Relaxed structures from a DFT study of interstitial O in amorphous Ga-Zn oxide (Ga:Zn = 2:1)

They can include metastable forms and reference structures, such as a clean host or a free molecule. Learned potentials proposed many of the starting structures, and made any amorphous part.

A periodic cell (Ga48O97Zn24), relaxed in r2SCAN:
169
Lattice="12.9038 0 0 0 12.9038 0 0 0 12.9038" pbc="T T T"
Zn 2.377 4.886 0.069
O 6.68 6.305 0.054
O 8.994 0.206 0.23
O 10.894 2.636 0.217
Ga 5.557 2.705 0.163
Ga 9.107 3.257 0.302
O 9.359 5.095 0.297
Ga 12.203 10.847 0.271
O 5.793 0.735 0.397
O 0.767 3.792 0.535
Ga 4.775 9.348 0.521
O 4.303 11.099 0.582
O 3.738 3.094 0.739
O 1.838 0.724 1.043
O 9.119 10.352 1.117
O 11.532 12.46 1.08
O 11.87 6.079 1.283
O 6.415 8.939 1.32
O 11.693 9.415 1.322
Ga 9.731 12.012 1.524
Ga 5.242 12.287 1.606
Ga 6.998 7.155 1.696
O 8.821 7.309 1.745
Ga 1.968 7.739 1.712
O 3.711 8.398 1.715
O 2.036 5.929 1.885
Ga 10.11 6.033 1.865
Zn 12.888 0.676 1.997
O 8.93 2.604 2.04
O 5.944 3.203 1.958
Zn 0.332 4.864 2.098
Ga 7.667 10.016 2.092
O 6.84 11.704 2.361
Ga 4.135 3.409 2.5
Zn 10.671 2.977 2.648
Ga 2.565 0.597 2.757
O 12.316 2.262 3.016
Ga 7.439 2.984 3.012
O 1.012 8.602 3.018
Ga 12.13 9.107 3.036
O 4.093 12.511 3.04
O 10.295 4.829 3.228
O 5.964 6.917 3.164
O 9.42 12.284 3.303
Ga 4.588 8.101 3.358
O 1.019 12.784 3.44
O 3.095 2.231 3.496
O 4.112 4.726 3.7
O 11.004 7.775 3.725
O 8.072 9.389 3.805
Ga 7.684 12.627 3.79
O 7.57 4.532 3.942
O 7.11 1.432 3.977
O 0.593 4.702 4.019
Zn 2.412 5.616 4.035
O 5.089 9.753 4.019
O 11.964 10.627 4.114
O 3.196 7.451 4.35
Zn 5.815 5.301 4.395
Zn 3.796 11.204 4.542
Ga 0.154 2.968 4.559
Ga 9.438 8.274 4.594
Ga 9.234 5.089 4.786
Zn 12.185 6.345 4.756
O 1.934 10.579 4.832
Zn 10.25 11.182 4.78
Ga 0.448 11.693 4.799
Ga 1.792 8.687 4.893
Ga 6.661 9.922 4.961
O 8.511 6.793 5.051
O 7.163 11.658 5.281
Ga 3.044 2.429 5.407
O 0.77 7.243 5.432
O 1.328 1.831 5.459
Zn 6.17 1.819 5.592
O 10.872 5.518 5.806
O 4.314 1.271 5.946
O 9.809 9.489 5.959
O 12.056 2.811 6.097
O 9.15 3.65 6.112
O 5.249 6.182 6.149
O 9.604 12.392 6.102
O 6.196 3.609 6.214
O 2.977 4.082 6.209
Zn 7.052 6.912 6.293
O 12.569 12.574 6.26
O 6.612 8.806 6.398
O 4.408 11.362 6.443
Zn 3.675 7.169 6.502
O 2.738 8.83 6.6
Ga 10.874 3.988 6.817
Ga 0.273 1.36 6.99
Ga 7.96 12.313 7.01
O 6.669 0.718 7.139
Zn 4.795 4.501 7.124
Ga 4.91 0.066 7.238
Ga 7.691 3.878 7.201
O 12.576 9.04 7.279
Zn 0.749 7.428 7.43
Ga 10.842 12.639 7.422
Ga 10.815 9.399 7.482
Ga 3.335 10.27 7.499
O 7.629 5.679 7.694
O 2.386 6.452 7.753
Ga 2.288 4.672 7.866
O 11.589 1.258 8.119
Ga 6.369 9.394 8.089
O 7.073 11.084 8.189
O 1.532 1.281 8.347
Zn 0.344 10.447 8.411
O 11.225 11.074 8.362
O 2.042 11.201 8.361
O 9.055 0.072 8.502
O 0.748 4.049 8.581
O 10.839 4.218 8.639
O 4.621 9.438 8.694
O 7.823 3.097 8.831
O 3.845 4.104 8.78
O 4.429 0.063 8.966
O 12.529 6.744 8.994
O 10.256 8.574 9.102
O 7.311 8.202 9.191
Ga 7.186 6.293 9.333
Zn 2.487 12.792 9.34
Ga 8.35 1.464 9.426
Ga 12.33 5.005 9.405
Zn 1.472 2.567 9.739
Zn 9.297 4.076 9.825
Ga 11.369 1.547 9.89
Ga 11.831 8.088 10.022
Ga 7.217 11.569 10.008
O 5.619 5.938 10.12
O 0.31 9.3 10.093
Ga 8.752 8.854 10.198
Zn 10.565 11.299 10.269
O 8.736 10.658 10.397
Zn 4.748 1.043 10.534
O 9.718 2.246 10.483
O 8.522 5.686 10.472
Ga 4.557 9.815 10.519
O 7.208 0.472 10.591
Ga 4.071 4.162 10.613
O 11.357 0.01 10.847
O 12.729 2.34 10.808
O 5.88 10.913 10.993
O 2.932 10.345 11.069
O 5.183 2.768 11.233
O 2.41 3.413 11.16
O 2.945 0.486 11.257
O 12.007 4.932 11.268
Ga 1.378 9.54 11.515
O 11.242 7.63 11.692
Ga 5.249 6.631 11.76
O 4.79 8.421 11.823
O 11.11 10.355 11.833
O 8.636 8.139 11.874
O 3.934 5.423 12.01
O 1.19 6.713 12.141
Ga 12.375 3.388 12.24
Ga 8.426 6.346 12.183
Ga 7.453 0.796 12.426
Zn 10.756 0.767 12.444
Ga 12.26 6.374 12.425
Zn 2.429 1.99 12.547
O 7.528 2.665 12.506
Zn 2.705 11.919 12.494
O 1.434 8.031 12.769
O 1.069 10.827 12.814
Zn 10.135 9.012 12.892

A periodic cell (Ga48O97Zn24), relaxed in HSE06:
169
Lattice="12.9038 0 0 0 12.9038 0 0 0 12.9038" pbc="T T T"
O 6.675 6.314 0.046
Zn 2.378 4.876 0.063
O 8.992 0.205 0.242
O 10.882 2.639 0.205
Ga 5.558 2.687 0.169
Ga 9.1 3.248 0.311
O 9.337 5.084 0.289
Ga 12.21 10.859 0.276
O 5.8 0.721 0.399
O 0.749 3.808 0.523
Ga 4.783 9.344 0.517
O 4.321 11.093 0.574
O 3.746 3.084 0.743
O 1.819 0.744 1.069
O 9.115 10.356 1.126
O 11.532 12.465 1.086
O 11.845 6.073 1.266
O 6.419 8.946 1.322
O 11.697 9.44 1.333
Ga 9.735 12.01 1.527
Ga 5.243 12.279 1.608
Ga 6.994 7.161 1.683
O 8.811 7.292 1.742
Ga 1.968 7.757 1.708
O 3.708 8.415 1.713
Ga 10.088 6.011 1.844
O 2.028 5.949 1.871
Zn 12.884 0.687 2.019
O 8.922 2.608 2.048
O 5.943 3.176 1.965
Zn 0.324 4.882 2.083
Ga 7.668 10.019 2.101
O 6.835 11.7 2.372
Ga 4.141 3.382 2.503
Zn 10.649 2.975 2.685
Ga 2.562 0.591 2.762
O 12.298 2.268 3.04
Ga 7.433 2.977 3.022
O 1.01 8.606 3.014
Ga 12.133 9.123 3.041
O 4.082 12.496 3.026
O 5.948 6.919 3.137
O 10.272 4.834 3.221
O 9.412 12.278 3.301
Ga 4.584 8.107 3.35
O 3.113 2.212 3.507
O 1.021 12.792 3.458
O 4.105 4.713 3.681
O 11.008 7.801 3.736
O 8.073 9.384 3.807
Ga 7.684 12.622 3.795
O 7.118 1.425 3.985
O 7.558 4.521 3.953
O 0.595 4.708 4.004
Zn 2.416 5.623 3.974
O 5.095 9.743 4.03
O 11.968 10.637 4.119
O 3.19 7.452 4.333
Zn 5.802 5.314 4.372
Zn 3.796 11.194 4.545
Ga 0.153 2.985 4.564
Ga 9.441 8.276 4.601
Ga 9.225 5.097 4.783
Zn 12.181 6.369 4.753
O 1.928 10.578 4.831
Zn 10.251 11.188 4.783
Ga 0.449 11.696 4.805
Ga 1.795 8.69 4.893
O 8.51 6.797 5.049
Ga 6.667 9.915 4.964
O 7.177 11.646 5.282
Ga 3.044 2.421 5.416
O 0.757 7.272 5.436
O 1.324 1.853 5.463
Zn 6.173 1.81 5.601
O 10.871 5.52 5.788
O 4.314 1.265 5.945
O 9.821 9.487 5.962
O 12.062 2.831 6.104
O 9.153 3.667 6.112
O 5.256 6.176 6.133
O 9.606 12.393 6.11
O 6.204 3.589 6.238
O 2.992 4.059 6.234
Zn 7.054 6.914 6.302
O 12.571 12.582 6.261
O 6.621 8.81 6.405
O 4.404 11.364 6.449
Zn 3.675 7.161 6.487
O 2.765 8.836 6.58
Ga 10.873 4.004 6.81
Ga 0.265 1.366 6.985
Ga 7.965 12.308 7.015
O 6.667 0.697 7.134
Zn 4.8 4.494 7.12
Ga 4.91 0.064 7.235
Ga 7.697 3.88 7.203
O 12.575 9.045 7.299
Zn 0.747 7.427 7.428
Ga 10.841 12.643 7.426
Ga 10.82 9.409 7.486
Ga 3.345 10.264 7.5
O 7.622 5.676 7.7
O 2.388 6.451 7.737
Ga 2.301 4.677 7.875
O 11.582 1.262 8.117
Ga 6.381 9.396 8.093
O 7.09 11.078 8.195
O 1.509 1.287 8.352
Zn 0.349 10.446 8.425
O 11.226 11.081 8.36
O 2.056 11.184 8.371
O 9.054 0.074 8.501
O 0.763 4.073 8.599
O 10.844 4.242 8.626
O 4.634 9.434 8.692
O 7.838 3.086 8.82
O 3.85 4.123 8.795
O 4.419 0.094 8.953
O 12.53 6.748 8.994
O 10.262 8.583 9.101
O 7.328 8.204 9.185
Ga 7.195 6.3 9.334
Zn 2.486 12.803 9.312
Ga 8.355 1.46 9.43
Ga 12.33 5.014 9.404
Zn 1.446 2.578 9.744
Zn 9.301 4.076 9.806
Ga 11.364 1.546 9.887
Ga 11.834 8.092 10.013
Ga 7.227 11.562 10.011
O 5.629 5.962 10.112
O 0.307 9.303 10.103
Ga 8.761 8.851 10.198
Zn 10.568 11.3 10.272
O 8.739 10.65 10.403
Zn 4.732 1.033 10.545
O 9.719 2.249 10.472
O 8.519 5.68 10.47
Ga 4.563 9.793 10.514
O 7.229 0.459 10.598
Ga 4.062 4.139 10.622
O 11.349 0.018 10.846
O 12.709 2.348 10.811
O 5.877 10.906 10.969
O 2.941 10.303 11.079
O 5.184 2.758 11.242
O 2.413 3.39 11.17
O 2.94 0.47 11.26
O 12.007 4.942 11.263
Ga 1.375 9.528 11.52
O 11.26 7.646 11.685
Ga 5.246 6.624 11.75
O 4.805 8.414 11.826
O 11.113 10.373 11.845
O 8.655 8.125 11.866
O 3.933 5.416 11.996
Ga 12.357 3.398 12.236
Ga 8.415 6.34 12.176
O 1.182 6.733 12.155
Ga 7.456 0.789 12.429
Zn 10.752 0.762 12.449
Ga 12.255 6.38 12.418
O 7.526 2.651 12.518
Zn 2.725 11.881 12.464
Zn 2.429 1.969 12.557
O 1.44 8.019 12.763
O 1.068 10.827 12.799
Zn 10.141 9.027 12.89

A periodic cell (Ga48O97Zn24, charge -1, net moment 1 μB), relaxed in r2SCAN:
169
Lattice="12.9038 0 0 0 12.9038 0 0 0 12.9038" pbc="T T T"
Ga 5.572 2.676 0.148
O 6.679 6.253 0.061
O 9.058 0.264 0.153
O 0.54 1.666 0.223
O 10.911 2.746 0.174
O 5.846 0.747 0.323
Ga 9.129 3.309 0.26
Zn 2.552 4.727 0.281
O 9.396 5.149 0.29
Ga 12.193 10.912 0.303
Ga 4.808 9.245 0.518
O 4.392 10.974 0.555
O 3.753 3.164 0.744
O 0.839 3.852 0.782
O 3.17 0.389 1.064
O 9.054 10.389 1.093
O 11.499 12.49 1.134
O 11.66 9.434 1.293
O 11.929 6.235 1.359
O 6.417 8.877 1.359
Ga 9.683 12.049 1.487
Ga 4.998 12.391 1.541
Ga 1.887 7.745 1.605
Ga 7.003 7.113 1.715
O 8.814 7.317 1.743
O 3.667 8.326 1.671
Ga 10.145 6.09 1.843
Zn 12.819 0.919 1.943
O 2.061 5.932 1.877
O 8.935 2.648 2.004
O 5.958 3.137 1.962
Ga 7.587 10.082 2.066
Zn 0.299 5.014 2.21
O 6.721 11.742 2.289
Ga 4.173 3.33 2.526
Zn 10.633 3.054 2.665
Ga 2.719 0.475 2.847
Ga 7.46 2.983 3.01
O 0.984 8.584 2.987
Ga 12.112 9.137 3.004
O 12.235 2.334 3.148
O 5.922 6.845 3.148
O 10.332 4.911 3.238
O 1.01 12.835 3.212
Ga 4.534 8.025 3.328
O 9.314 12.303 3.264
O 4.23 12.429 3.298
O 3.097 2.191 3.509
O 4.144 4.663 3.712
O 10.975 7.834 3.723
Ga 7.55 12.617 3.722
O 8.048 9.427 3.782
O 7.607 4.533 3.941
O 7.125 1.458 4.005
O 11.925 10.694 4.032
O 0.614 4.786 4.103
Zn 2.468 5.568 4.051
O 5.048 9.642 4.051
O 3.136 7.408 4.343
Zn 5.835 5.266 4.43
Ga 0.134 3.063 4.628
Ga 9.409 8.328 4.587
Zn 3.794 11.099 4.63
Zn 10.208 11.236 4.715
Ga 0.406 11.791 4.666
Ga 9.256 5.137 4.797
Zn 12.148 6.446 4.768
O 1.857 10.635 4.763
Ga 1.755 8.726 4.865
Ga 6.63 9.909 4.94
O 8.493 6.829 5.032
O 7.097 11.661 5.256
O 1.301 1.852 5.445
Ga 3.019 2.457 5.409
O 0.668 7.39 5.488
Zn 6.158 1.853 5.597
O 10.865 5.602 5.841
O 4.304 1.344 5.994
O 9.82 9.53 5.954
O 9.187 3.72 6.149
O 9.566 12.393 6.081
O 12.511 12.648 6.143
O 12.089 2.941 6.19
O 6.191 3.664 6.187
O 2.966 4.127 6.186
O 5.235 6.196 6.16
Zn 7.037 6.938 6.285
O 6.628 8.825 6.404
Zn 3.662 7.211 6.464
O 2.813 8.912 6.48
O 4.39 11.369 6.503
Ga 10.893 4.113 6.916
Ga 0.214 1.387 6.972
Ga 7.921 12.308 6.969
O 6.66 0.74 7.135
Ga 4.896 0.093 7.236
Ga 7.689 3.939 7.176
Zn 4.789 4.518 7.152
O 12.525 9.003 7.449
Ga 10.793 12.655 7.403
Zn 0.645 7.362 7.477
Ga 10.779 9.445 7.511
Ga 3.317 10.268 7.542
O 7.646 5.732 7.691
O 2.367 6.514 7.718
Ga 2.276 4.732 7.842
O 11.518 1.282 8.082
Ga 6.334 9.408 8.088
O 7.044 11.095 8.167
O 1.443 1.238 8.346
O 11.203 11.12 8.38
O 2.017 11.151 8.43
O 9.008 0.084 8.477
O 0.774 4.076 8.551
Zn 0.324 10.394 8.572
O 10.832 4.276 8.743
O 4.585 9.374 8.694
O 7.743 3.132 8.795
O 3.8 4.118 8.782
O 4.399 0.109 8.945
O 12.51 6.624 9.065
O 10.211 8.58 9.109
O 7.297 8.248 9.201
Ga 7.201 6.343 9.336
Zn 2.465 12.789 9.324
Ga 8.241 1.475 9.353
Ga 12.405 4.867 9.642
Zn 1.398 2.545 9.701
Ga 11.257 1.671 9.84
Zn 9.216 4.082 9.82
Ga 11.777 8.009 9.997
Ga 7.171 11.577 9.987
O 5.64 5.926 10.087
Ga 8.732 8.918 10.207
O 0.234 9.248 10.203
Zn 10.561 11.442 10.305
O 9.582 2.24 10.448
O 8.726 10.728 10.391
O 12.469 2.846 10.538
O 8.53 5.727 10.479
Ga 4.523 9.699 10.534
O 7.133 0.484 10.558
Zn 4.77 0.928 10.605
Ga 3.944 4.045 10.621
O 11.459 0.161 10.831
O 5.796 10.902 10.899
O 2.947 0.319 11.205
O 5.136 2.732 11.232
O 2.346 3.225 11.195
O 2.894 10.088 11.183
O 12.576 5.13 11.543
Ga 5.246 6.526 11.742
O 11.206 7.609 11.704
Ga 1.291 9.384 11.67
O 4.885 8.332 11.818
O 3.799 5.428 11.904
O 8.607 8.189 11.877
O 11.059 10.487 11.869
Ga 8.439 6.391 12.192
Ga 12.575 3.347 12.336
Ga 7.501 0.84 12.384
Zn 10.896 0.841 12.494
O 7.538 2.719 12.476
Zn 2.807 11.753 12.49
Zn 2.499 1.736 12.573
Ga 12.489 6.685 12.558
O 1.133 7.815 12.769
O 1.055 10.822 12.849
Zn 10.112 9.076 12.868

A periodic cell (Ga48O97Zn24, charge -1, net moment 1 μB), relaxed in HSE06:
169
Lattice="12.9038 0 0 0 12.9038 0 0 0 12.9038" pbc="T T T"
O 6.677 6.265 0.053
O 9.045 0.263 0.17
Ga 5.572 2.664 0.159
O 10.896 2.743 0.154
O 5.849 0.742 0.333
O 0.539 1.655 0.257
Ga 9.123 3.303 0.277
Zn 2.541 4.702 0.263
O 9.377 5.14 0.288
Ga 12.193 10.917 0.307
Ga 4.806 9.25 0.514
O 4.404 10.977 0.544
O 3.76 3.161 0.753
O 0.82 3.821 0.752
O 3.174 0.384 1.069
O 9.044 10.393 1.1
O 11.492 12.493 1.134
O 11.908 6.224 1.341
O 11.656 9.456 1.306
O 6.413 8.887 1.36
Ga 9.68 12.045 1.489
Ga 4.996 12.384 1.542
Ga 1.882 7.755 1.597
Ga 6.997 7.124 1.701
O 8.805 7.304 1.739
O 3.658 8.345 1.667
Ga 10.129 6.077 1.828
O 2.046 5.942 1.854
Zn 12.786 0.909 1.989
O 8.928 2.657 2.02
O 5.954 3.123 1.973
Ga 7.582 10.085 2.075
Zn 0.291 4.997 2.175
O 6.72 11.741 2.3
Ga 4.173 3.312 2.531
Zn 10.604 3.057 2.727
Ga 2.722 0.467 2.846
Ga 7.451 2.981 3.024
O 0.981 8.588 2.979
Ga 12.115 9.15 3.01
O 5.903 6.849 3.117
O 12.21 2.333 3.181
O 10.306 4.922 3.238
O 1.018 12.839 3.228
Ga 4.532 8.04 3.316
O 9.312 12.299 3.262
O 4.222 12.411 3.289
O 3.112 2.172 3.518
O 4.128 4.653 3.701
O 10.978 7.855 3.73
Ga 7.553 12.614 3.727
O 8.048 9.422 3.784
Zn 2.46 5.595 3.947
O 7.13 1.452 4.01
O 7.594 4.526 3.957
O 11.934 10.705 4.037
O 0.611 4.787 4.074
O 5.061 9.636 4.059
O 3.135 7.417 4.324
Zn 5.817 5.282 4.404
Ga 0.138 3.079 4.636
Ga 9.412 8.331 4.593
Zn 3.801 11.092 4.638
Zn 10.214 11.246 4.719
Ga 0.415 11.79 4.675
Ga 9.246 5.15 4.801
Zn 12.147 6.462 4.761
O 1.859 10.633 4.764
Ga 1.759 8.729 4.86
Ga 6.639 9.904 4.947
O 8.493 6.838 5.038
O 7.114 11.65 5.257
O 1.3 1.869 5.449
Ga 3.024 2.441 5.418
O 0.659 7.414 5.483
Zn 6.161 1.837 5.606
O 10.868 5.605 5.829
O 4.304 1.318 5.982
O 9.832 9.53 5.955
O 5.244 6.189 6.139
O 9.571 12.395 6.089
O 12.522 12.654 6.146
O 12.104 2.962 6.202
O 6.202 3.637 6.21
O 9.193 3.737 6.151
O 2.988 4.086 6.225
Zn 7.038 6.94 6.299
Zn 3.658 7.195 6.439
O 6.634 8.83 6.414
O 2.834 8.911 6.464
O 4.395 11.363 6.513
Ga 10.897 4.128 6.91
Ga 0.213 1.391 6.972
Ga 7.927 12.303 6.975
O 6.659 0.718 7.133
Zn 4.795 4.507 7.141
Ga 4.897 0.086 7.236
Ga 7.696 3.935 7.179
Ga 10.792 12.661 7.409
Zn 0.652 7.367 7.469
O 12.526 9.01 7.46
Ga 10.786 9.453 7.51
Ga 3.327 10.254 7.54
O 7.635 5.723 7.698
O 2.371 6.506 7.697
Ga 2.297 4.731 7.857
O 11.516 1.286 8.08
Ga 6.343 9.41 8.096
O 7.06 11.089 8.175
O 1.423 1.244 8.357
O 2.034 11.135 8.432
O 11.207 11.127 8.375
O 9.012 0.084 8.475
O 0.795 4.1 8.579
Zn 0.331 10.398 8.574
O 10.846 4.301 8.734
O 4.595 9.372 8.697
O 7.77 3.118 8.786
O 3.818 4.141 8.8
O 4.389 0.143 8.935
O 12.518 6.643 9.062
O 10.218 8.591 9.105
O 7.312 8.245 9.195
Ga 7.208 6.344 9.34
Zn 2.463 12.792 9.305
Ga 8.259 1.469 9.364
Ga 12.41 4.894 9.632
Zn 1.39 2.56 9.711
Ga 11.268 1.668 9.839
Zn 9.23 4.082 9.804
Ga 11.783 8.025 9.988
Ga 7.182 11.572 9.992
O 5.65 5.947 10.09
Ga 8.74 8.912 10.204
O 0.233 9.262 10.209
Zn 10.565 11.437 10.304
O 9.598 2.242 10.439
O 8.729 10.717 10.393
O 12.47 2.84 10.548
O 8.527 5.717 10.479
Ga 4.522 9.693 10.534
O 7.161 0.474 10.566
Zn 4.742 0.938 10.604
Ga 3.954 4.043 10.63
O 11.452 0.164 10.829
O 5.798 10.893 10.878
O 2.932 0.314 11.203
O 5.141 2.729 11.245
O 2.365 3.218 11.201
O 2.899 10.069 11.194
O 12.553 5.144 11.529
Ga 5.241 6.53 11.739
O 11.219 7.629 11.692
Ga 1.289 9.385 11.67
O 4.887 8.334 11.821
O 3.807 5.426 11.905
O 8.621 8.176 11.867
O 11.057 10.501 11.879
Ga 8.431 6.384 12.186
Ga 12.538 3.374 12.325
Ga 7.496 0.836 12.389
Zn 10.869 0.835 12.488
O 7.538 2.708 12.494
Zn 2.806 11.747 12.488
Zn 2.507 1.733 12.577
Ga 12.478 6.694 12.553
O 1.121 7.82 12.768
O 1.048 10.82 12.842
Zn 10.108 9.09 12.867

A periodic cell (Ga48O97Zn24, charge -2), relaxed in r2SCAN:
169
Lattice="12.9038 0 0 0 12.9038 0 0 0 12.9038" pbc="T T T"
O 9.14 0.313 0.12
O 0.362 1.47 0.068
O 6.661 6.258 0.052
Ga 5.559 2.657 0.152
O 10.942 2.789 0.237
Ga 9.144 3.272 0.222
O 5.87 0.732 0.322
Zn 2.567 4.78 0.335
O 9.373 5.133 0.27
Ga 12.206 10.874 0.338
Ga 4.819 9.253 0.519
O 4.401 10.983 0.539
O 3.758 3.175 0.746
O 0.875 4 0.756
O 3.149 0.396 1.057
O 9.05 10.407 1.055
O 11.522 12.417 1.195
O 11.65 9.399 1.315
O 11.912 6.281 1.373
O 6.425 8.882 1.363
Ga 9.689 12.074 1.45
Ga 5.012 12.391 1.53
Ga 1.886 7.785 1.623
Ga 6.992 7.109 1.712
O 8.804 7.301 1.738
O 3.668 8.375 1.686
Ga 10.131 6.063 1.813
Zn 0.006 0.938 1.895
O 8.936 2.642 1.985
O 5.961 3.123 1.968
O 2.113 6.005 1.97
Ga 7.611 10.084 2.059
Zn 0.314 5.056 2.203
O 6.725 11.735 2.288
Zn 10.702 3.056 2.507
Ga 4.176 3.338 2.523
Ga 2.733 0.48 2.848
Ga 7.478 2.983 2.996
O 0.993 8.63 3.007
Ga 12.108 9.134 3.029
O 12.261 2.318 3.124
O 5.907 6.842 3.144
O 10.325 4.886 3.206
O 9.309 12.284 3.244
O 1.03 12.833 3.217
Ga 4.536 8.043 3.334
O 4.245 12.43 3.285
O 3.109 2.19 3.511
O 4.14 4.645 3.743
Ga 7.557 12.622 3.713
O 10.986 7.838 3.76
O 8.063 9.425 3.778
O 7.598 4.53 3.938
O 7.134 1.461 4.005
Zn 2.473 5.609 4.002
O 0.607 4.803 4.107
O 5.061 9.657 4.057
O 11.932 10.693 4.057
Zn 5.828 5.259 4.444
O 3.155 7.437 4.375
Ga 0.122 3.069 4.603
Ga 9.417 8.324 4.606
Zn 3.805 11.113 4.632
Zn 10.212 11.254 4.71
Ga 0.411 11.802 4.668
Ga 9.261 5.123 4.767
Zn 12.168 6.424 4.761
O 1.87 10.653 4.792
Ga 1.758 8.742 4.885
Ga 6.648 9.917 4.934
O 8.494 6.822 5.021
O 7.106 11.669 5.253
O 1.298 1.871 5.438
Ga 3.018 2.468 5.408
O 0.67 7.397 5.49
Zn 6.15 1.862 5.583
O 10.862 5.591 5.819
O 4.298 1.336 5.978
O 9.807 9.535 5.97
O 9.177 3.717 6.138
O 9.572 12.398 6.088
O 12.507 12.657 6.142
O 12.075 2.938 6.168
O 6.178 3.669 6.193
O 2.981 4.113 6.225
O 5.235 6.198 6.18
Zn 7.037 6.939 6.273
O 6.636 8.832 6.399
Zn 3.65 7.204 6.476
O 2.798 8.91 6.512
O 4.394 11.374 6.51
Ga 10.885 4.108 6.902
Ga 0.2 1.4 6.958
Ga 7.922 12.327 6.968
O 6.654 0.751 7.124
Ga 4.892 0.105 7.238
Ga 7.686 3.948 7.168
Zn 4.784 4.518 7.184
O 12.526 9.011 7.443
Ga 10.791 12.663 7.421
Zn 0.633 7.355 7.478
Ga 10.781 9.454 7.518
Ga 3.316 10.276 7.549
O 7.66 5.742 7.682
O 2.356 6.504 7.728
Ga 2.266 4.721 7.864
O 11.508 1.299 8.086
Ga 6.34 9.423 8.08
O 7.05 11.109 8.166
O 1.441 1.227 8.318
O 11.198 11.124 8.389
O 2.014 11.151 8.438
O 8.995 0.108 8.476
O 0.751 4.066 8.542
Zn 0.323 10.387 8.586
O 10.812 4.278 8.724
O 4.593 9.381 8.692
O 7.718 3.143 8.788
O 3.786 4.12 8.817
O 4.395 0.123 8.945
O 12.487 6.607 9.045
O 10.222 8.582 9.117
O 7.318 8.272 9.184
Ga 7.205 6.371 9.318
Zn 2.459 12.794 9.324
Ga 8.223 1.492 9.366
Zn 1.334 2.514 9.685
Ga 12.383 4.847 9.653
Zn 9.201 4.103 9.804
Ga 11.218 1.685 9.852
O 5.63 5.996 10.045
Ga 11.781 7.987 10.005
Ga 7.176 11.584 9.989
Ga 8.744 8.921 10.212
O 0.256 9.212 10.196
Zn 10.552 11.443 10.341
O 8.726 10.729 10.402
O 9.553 2.278 10.454
O 12.439 2.854 10.542
O 8.519 5.745 10.467
Ga 4.522 9.693 10.535
O 7.134 0.482 10.569
Zn 4.756 0.89 10.641
Ga 3.879 3.978 10.656
O 11.421 0.161 10.8
O 5.796 10.899 10.889
O 2.937 0.277 11.205
O 5.119 2.706 11.235
O 2.294 3.149 11.191
O 2.889 10.068 11.178
O 12.561 5.114 11.523
Ga 5.231 6.516 11.719
O 11.22 7.596 11.712
Ga 1.294 9.347 11.676
O 4.881 8.329 11.824
O 3.792 5.407 11.894
O 8.611 8.187 11.878
O 11.104 10.454 11.867
Ga 8.425 6.387 12.189
Ga 7.548 0.839 12.396
Ga 12.683 3.289 12.385
O 7.526 2.717 12.466
Zn 2.785 11.731 12.499
Zn 11.24 0.84 12.56
Zn 2.342 1.671 12.572
Ga 12.493 6.635 12.559
O 1.142 7.786 12.781
Zn 10.128 9.059 12.871
O 1.071 10.759 12.887
